Relaxed structures: Pm-3m RbCaF3(110) on P3121 B2O3(01-11)

3 cells of RbCaF3(110) on 2 of B2O3(01-11), with [001] along [2-1-10]; the film is strained by −2.6% and −4.3% in the plane and +3.2% along its normal. The learned potential PET-MAD placed the film on the substrate, for up to three pairs of terminations. DFT then relaxed up to 6 Å on each side of the interface, with the rest of the substrate held and the rest of the film rigid, and the same atoms of each slab alone.

The interface (60 B, 18 Ca, 54 F, 90 O and 18 Rb atoms), relaxed in r2SCAN+rVV10:
240
Lattice="4.3238 0 0 0 18.0125 0 0 0 50.4" pbc="T T F"
O 2.57 7.675 7.37
O 0.408 16.682 7.37
O 0.463 1.024 7.659
O 2.625 10.03 7.659
B 1.991 8.814 7.816
B 4.153 17.82 7.816
O 4.031 5.937 7.897
O 1.869 14.944 7.897
O 1.55 4.587 8.204
O 3.712 13.593 8.204
B 0.189 4.744 8.283
B 3.13 6.853 8.318
B 2.351 13.751 8.283
B 0.968 15.86 8.318
B 2.34 3.559 8.618
O 3.711 3.671 8.606
B 0.178 12.565 8.618
O 1.549 12.678 8.606
O 0.888 8.745 8.651
O 3.05 17.751 8.651
B 0.723 1.622 8.87
B 2.885 10.628 8.87
O 1.827 2.389 9.078
O 3.988 11.395 9.078
O 2.824 7.083 9.65
O 0.662 16.089 9.65
B 3.348 0.27 9.872
B 1.186 9.276 9.872
O 0.051 1.181 9.997
O 2.213 10.187 9.997
O 0.146 5.863 10.798
B 3.411 6.724 10.833
O 2.308 14.869 10.798
B 1.249 15.73 10.833
O 0.484 8.847 10.957
O 2.646 17.853 10.957
O 1.846 4.427 11.417
O 4.008 13.433 11.417
B 0.813 5.228 11.807
B 2.975 14.235 11.807
O 3.703 3.112 11.859
B 2.342 3.252 11.9
O 1.541 12.118 11.859
B 0.18 12.258 11.9
O 2.838 7.156 12.009
O 0.677 16.162 12.009
B 0.172 2.049 12.194
O 1.535 2.202 12.248
B 2.334 11.055 12.194
O 3.697 11.209 12.248
B 2.959 0.071 12.266
B 0.797 9.078 12.266
O 4 0.864 12.66
O 1.838 9.87 12.66
O 0.524 5.508 13.118
O 2.686 14.514 13.118
B 3.355 7.589 13.209
B 1.193 16.595 13.209
O 0.103 8.443 13.265
O 2.265 17.449 13.265
O 2.265 4.308 14.209
O 0.103 13.314 14.209
B 1.193 5.161 14.266
B 3.355 14.168 14.266
O 2.686 7.243 14.357
O 0.524 16.249 14.357
O 4 2.881 14.815
O 1.838 11.887 14.815
O 1.535 1.542 15.226
B 2.959 3.673 15.209
O 3.697 10.548 15.226
B 0.797 12.679 15.209
B 0.172 1.696 15.28
B 2.334 10.702 15.28
O 0.647 5.597 15.44
O 2.809 14.603 15.44
B 2.334 0.492 15.6
B 0.172 9.498 15.6
O 3.697 0.645 15.654
B 2.959 7.521 15.671
O 1.535 9.652 15.654
B 0.797 16.527 15.671
O 4 8.313 16.065
O 1.838 17.319 16.065
O 2.686 3.951 16.523
O 0.524 12.957 16.523
B 1.193 6.032 16.614
B 3.355 15.039 16.614
O 2.265 6.886 16.671
O 0.103 15.892 16.671
O 0.103 2.751 17.615
O 2.265 11.757 17.615
B 3.355 3.604 17.671
B 1.193 12.611 17.671
O 0.524 5.686 17.762
O 2.686 14.692 17.762
O 1.838 1.324 18.22
O 4 10.33 18.22
B 0.758 2.071 18.599
B 2.949 11.115 18.613
B 2.321 0.133 18.707
O 1.543 9.004 18.701
B 0.177 9.16 18.728
O 3.686 18.001 18.677
O 2.808 4.041 18.841
O 0.65 13.05 18.851
B 0.161 16.937 19.039
B 0.846 5.942 19.071
B 2.347 7.946 19.05
O 3.708 8.113 19.114
B 2.961 14.959 19.084
O 1.526 17.103 19.088
O 1.874 6.743 19.466
O 3.999 15.754 19.484
O 0.414 2.316 19.916
O 2.646 11.387 19.919
B 3.404 4.495 19.983
B 1.198 13.495 20.031
O 0.193 5.26 20.054
O 2.271 14.338 20.082
B 1.089 2.025 21.049
O 2.093 1.095 21.082
O 2.758 4.166 21.149
O 0.031 10.171 21.068
B 3.293 11.068 21.078
O 0.537 13.155 21.187
B 2.775 0.78 22.24
O 0.79 2.723 22.217
O 2.808 11.556 22.247
O 3.782 17.923 22.172
O 1.475 8.742 22.276
B 0.574 9.77 22.266
B 2.927 4.737 22.372
B 0.761 13.467 22.504
O 3.514 5.912 22.552
O 1.652 14.405 22.918
B 1.885 2.759 23.039
B 2.11 15.669 22.965
O 1.335 16.794 23.02
B 4.242 16.982 23.123
O 3.476 15.762 23.173
B 1.802 7.861 23.262
O 2.542 1.596 23.374
O 2.441 3.956 23.448
O 0.23 10.379 23.436
B 3.699 11.577 23.362
O 0.124 12.796 23.506
B 3.881 6.674 23.677
O 0.95 6.954 23.78
O 3.079 7.874 23.815
F 3.996 17.544 24.542
F 2.946 11.466 24.613
F 3.641 5.81 24.911
Ca 3.604 9.457 25.594
Ca 3.671 15.458 25.623
Ca 3.505 3.597 25.675
F 1.338 3.285 25.846
F 1.504 15.418 25.896
Rb 1.637 0.429 26.009
F 1.435 9.318 26.036
Rb 1.22 12.471 26.138
Rb 1.479 6.493 26.383
F 3.598 1.953 27.242
F 3.537 13.963 27.291
F 3.62 7.963 27.36
F 3.565 10.895 27.393
F 3.661 16.885 27.369
F 3.55 4.826 27.513
Ca 3.627 0.469 28.942
Rb 1.421 9.488 28.928
F 1.463 0.487 28.963
Rb 1.414 3.447 29.015
Ca 3.594 6.483 29.02
F 1.394 12.521 29.018
Ca 3.554 12.468 28.973
Rb 1.451 15.477 28.951
F 1.431 6.454 29.155
F 3.591 1.973 30.578
F 3.591 4.975 30.578
F 3.591 7.977 30.578
F 3.591 10.979 30.578
F 3.591 13.981 30.578
F 3.591 16.983 30.578
Rb 1.43 0.472 32.199
F 1.43 3.474 32.199
Ca 3.591 3.474 32.199
Rb 1.43 6.476 32.199
F 1.43 9.478 32.199
Ca 3.591 9.478 32.199
Rb 1.43 12.48 32.199
F 1.43 15.482 32.199
Ca 3.591 15.482 32.199
F 3.591 1.973 33.819
F 3.591 4.975 33.819
F 3.591 7.977 33.819
F 3.591 10.979 33.819
F 3.591 13.981 33.819
F 3.591 16.983 33.819
F 1.43 0.472 35.438
Ca 3.591 0.472 35.438
Rb 1.43 3.474 35.438
F 1.43 6.476 35.438
Ca 3.591 6.476 35.438
Rb 1.43 9.478 35.438
F 1.43 12.48 35.438
Ca 3.591 12.48 35.438
Rb 1.43 15.482 35.438
F 3.591 1.973 37.058
F 3.591 4.975 37.058
F 3.591 7.977 37.058
F 3.591 10.979 37.058
F 3.591 13.981 37.058
F 3.591 16.983 37.058
Rb 1.431 0.446 38.612
Rb 1.431 6.45 38.612
Rb 1.431 12.454 38.612
F 1.432 3.488 38.663
Ca 3.595 3.468 38.691
F 1.432 9.492 38.663
Ca 3.595 9.472 38.691
F 1.432 15.496 38.663
Ca 3.595 15.476 38.691
F 3.59 1.75 40.105
F 3.59 7.755 40.105
F 3.59 13.759 40.105
F 3.591 4.894 40.407
F 3.591 10.898 40.407
F 3.591 16.902 40.407
Rb 1.43 3.417 41.731
Rb 1.43 9.422 41.731
Rb 1.43 15.426 41.731
Ca 3.596 0.552 41.942
Ca 3.596 6.557 41.942
Ca 3.596 12.561 41.942
F 1.433 0.159 42.131
F 1.433 6.163 42.131
F 1.433 12.168 42.131
F 3.591 2.434 42.959
F 3.591 8.438 42.959
F 3.591 14.442 42.959

The strained slab of Pm-3m RbCaF3(110) alone (18 Ca, 54 F and 18 Rb atoms), relaxed in r2SCAN+rVV10:
90
Lattice="4.3238 0 0 0 18.0125 0 0 0 32" pbc="T T F"
F 3.581 5.484 6.895
F 3.582 11.493 6.899
F 3.582 17.491 6.893
F 1.419 3.226 7.732
F 1.419 9.231 7.729
F 1.419 15.236 7.737
Ca 3.581 3.597 7.886
Ca 3.581 9.602 7.885
Ca 3.581 15.605 7.885
Rb 1.42 0.454 8.09
Rb 1.419 6.459 8.09
Rb 1.42 12.464 8.097
F 3.581 1.929 9.415
F 3.581 7.934 9.414
F 3.581 13.941 9.419
F 3.579 4.781 9.736
F 3.58 10.785 9.737
F 3.578 16.792 9.734
Ca 3.579 0.505 11.127
Ca 3.58 6.509 11.127
Ca 3.58 12.513 11.128
F 1.418 0.52 11.168
Rb 1.418 3.491 11.231
F 1.418 6.525 11.168
Rb 1.419 9.495 11.232
F 1.418 12.527 11.167
Rb 1.417 15.499 11.227
F 3.579 2.011 12.761
F 3.579 5.014 12.761
F 3.579 8.016 12.761
F 3.579 11.018 12.761
F 3.579 14.02 12.761
F 3.579 17.022 12.761
Rb 1.417 0.51 14.381
F 1.417 3.513 14.381
Ca 3.579 3.513 14.381
Rb 1.417 6.515 14.381
F 1.417 9.517 14.381
Ca 3.579 9.517 14.381
Rb 1.417 12.519 14.381
F 1.417 15.521 14.381
Ca 3.579 15.521 14.381
F 3.579 2.011 16.001
F 3.579 5.014 16.001
F 3.579 8.016 16.001
F 3.579 11.018 16.001
F 3.579 14.02 16.001
F 3.579 17.022 16.001
F 1.417 0.51 17.621
Ca 3.579 0.51 17.621
Rb 1.417 3.513 17.621
F 1.417 6.515 17.621
Ca 3.579 6.515 17.621
Rb 1.417 9.517 17.621
F 1.417 12.519 17.621
Ca 3.579 12.519 17.621
Rb 1.417 15.521 17.621
F 3.579 2.011 19.241
F 3.579 5.014 19.241
F 3.579 8.016 19.241
F 3.579 11.018 19.241
F 3.579 14.02 19.241
F 3.579 17.022 19.241
Rb 1.419 0.485 20.794
F 1.42 3.526 20.845
Rb 1.419 6.489 20.794
F 1.42 9.531 20.845
Rb 1.419 12.493 20.794
F 1.42 15.535 20.845
Ca 3.583 3.507 20.873
Ca 3.583 9.511 20.873
Ca 3.583 15.515 20.873
F 3.578 1.789 22.287
F 3.578 7.793 22.287
F 3.578 13.797 22.287
F 3.579 4.932 22.59
F 3.579 10.937 22.59
F 3.579 16.941 22.59
Rb 1.418 3.456 23.913
Rb 1.418 9.46 23.913
Rb 1.418 15.464 23.913
Ca 3.584 0.591 24.124
Ca 3.584 6.595 24.124
Ca 3.584 12.599 24.124
F 1.421 0.198 24.313
F 1.421 6.202 24.313
F 1.421 12.206 24.313
F 3.578 2.472 25.142
F 3.578 8.477 25.142
F 3.578 14.481 25.142
